Relaxed structures from a DFT study of S substituting for Ni at the (011) twin boundary in MnP-type NiSi

They can include metastable forms and reference structures, such as a clean host or a free molecule. Learned potentials proposed many of the starting structures, and made any amorphous part.

A bicrystal and its third vector (Ni79SSi80), relaxed in r2SCAN:
160
Lattice="5.111 6.4961 0.0013 -5.111 6.4961 0.0096 -0.0233 0.024 28.8673" pbc="T T T"
Ni 1.278 2.067 -0.002
Ni -1.277 2.714 0.001
Ni 1.278 5.963 0.001
Ni -1.277 9.21 0.009
Si -0.4 0.743 0.95
Si 0.401 10.489 0.948
Si 0.402 3.992 0.951
Si -0.4 7.24 0.959
Si -2.846 5.518 1.958
Si 2.268 5.518 1.958
Si -2.266 8.767 1.967
Si 2.843 8.765 1.958
Ni -1.221 4.187 2.684
Ni -3.892 7.438 2.696
Ni 1.218 7.438 2.687
Ni -1.215 10.686 2.694
Ni 1.317 3.643 3.07
Ni -1.316 6.888 3.077
Ni 3.797 6.888 3.072
Ni 1.316 10.138 3.069
Si -0.347 2.322 3.84
Si 0.344 5.569 3.835
Si -0.344 8.817 3.847
Si 0.348 12.065 3.848
Si -2.193 3.973 4.789
Si 2.932 3.974 4.786
Si -2.921 7.218 4.798
Si 2.186 7.217 4.79
Ni 1.243 2.682 5.574
Ni -1.239 5.915 5.588
Ni 3.87 5.919 5.594
Ni 1.239 9.169 5.591
Ni -1.324 2.083 5.928
Ni -3.795 5.338 5.935
Ni 1.312 5.329 5.914
Ni -1.314 8.583 5.926
Si 0.365 0.805 6.686
Si -0.371 4.025 6.698
Si 0.362 7.281 6.696
Si -0.369 10.526 6.725
Si -2.172 5.667 7.674
Si 2.893 5.687 7.664
Si -2.899 8.934 7.661
Si 2.186 8.913 7.672
Ni 1.219 4.366 8.412
Ni -1.223 7.62 8.443
Ni 1.26 10.855 8.447
Ni 3.864 7.632 8.494
Ni -1.321 3.77 8.807
Ni 1.299 7.023 8.783
Ni -3.764 7.06 8.759
Ni -1.324 10.301 8.826
Si -0.305 12.236 9.4
Si 0.39 2.493 9.603
Si -0.363 5.719 9.605
Si 0.353 8.996 9.651
Si 2.162 4.145 10.518
Si -2.17 7.364 10.51
Si 2.642 7.673 10.489
Si -2.901 4.167 10.56
Ni -3.754 6.134 11.337
Ni -1.287 9.226 11.302
Ni -1.231 2.855 11.366
Ni 1.224 6.097 11.379
S 4.308 5.87 11.543
Ni 1.374 2.332 11.702
Ni -1.333 5.499 11.715
Ni 1.252 8.922 11.854
Si 0.346 4.249 12.468
Si -0.343 7.439 12.479
Si -0.211 1.179 12.649
Si -0.182 10.569 12.692
Si -2.953 5.809 13.481
Si -2.182 9.078 13.498
Si 2.927 9.054 13.503
Si 2.107 5.812 13.577
Ni 1.232 10.348 14.397
Ni 1.232 3.83 14.487
Ni -1.316 4.473 14.474
Ni -1.314 7.113 14.473
Ni 3.779 7.109 14.506
Ni -3.859 7.724 14.511
Ni 1.232 7.75 14.479
Ni -1.357 10.962 14.667
Si 0.341 5.818 15.435
Si 0.357 12.299 15.42
Si -0.448 2.561 15.463
Si -0.416 9.021 15.483
Si -2.89 4.238 16.402
Si 2.173 4.263 16.487
Si -2.298 7.503 16.456
Si 2.805 7.511 16.466
Ni 1.173 2.329 17.193
Ni -1.273 5.574 17.186
Ni 3.846 5.568 17.177
Ni 1.178 8.826 17.211
Ni -3.837 6.126 17.538
Ni -1.369 2.891 17.578
Ni 1.261 6.138 17.567
Ni -1.357 9.388 17.574
Si -0.394 0.945 18.328
Si 0.299 4.204 18.347
Si -0.406 7.449 18.347
Si 0.314 10.702 18.335
Si -2.239 5.8 19.28
Si 2.873 5.798 19.28
Si -2.967 9.05 19.297
Si 2.141 9.051 19.303
Ni -1.287 3.853 20.084
Ni -3.917 7.099 20.089
Ni 1.193 7.098 20.082
Ni -1.286 10.352 20.087
Ni 1.269 4.435 20.432
Ni -1.366 7.685 20.431
Ni 3.75 7.683 20.417
Ni 1.272 10.936 20.426
Si 0.316 2.486 21.199
Si -0.411 5.739 21.201
Si 0.313 8.987 21.201
Si -0.411 12.234 21.207
Si -2.241 4.096 22.164
Si 2.875 4.097 22.163
Si -2.962 7.343 22.172
Si 2.148 7.344 22.162
Ni -1.285 2.148 22.935
Ni -3.92 5.398 22.936
Ni 1.193 5.397 22.937
Ni -1.285 8.644 22.949
Ni 1.269 2.733 23.28
Ni -1.361 5.98 23.284
Ni 3.75 5.981 23.281
Ni 1.268 9.228 23.283
Si 0.321 0.785 24.077
Si -0.412 4.031 24.076
Si 0.32 7.279 24.078
Si -0.412 10.528 24.088
Si -2.951 5.626 25.023
Si 2.162 5.626 25.023
Si -2.253 8.873 25.033
Si 2.858 8.874 25.024
Ni 1.195 3.696 25.797
Ni -1.287 6.942 25.807
Ni 3.825 6.943 25.799
Ni 1.194 10.192 25.798
Ni -1.383 4.246 26.177
Ni -3.821 7.495 26.19
Ni 1.292 7.495 26.18
Ni -1.383 10.742 26.19
Si -0.337 2.326 26.906
Si 0.246 5.573 26.907
Si -0.338 8.82 26.915
Si 0.246 12.068 26.907
Si -3.001 4.041 27.915
Si 2.109 4.041 27.917
Si -2.201 7.288 27.925
Si 2.909 7.29 27.917
Ni -1.3 5.339 28.863
Ni 3.811 5.34 28.862
Ni -3.856 5.988 28.868
Ni 1.255 8.588 28.864
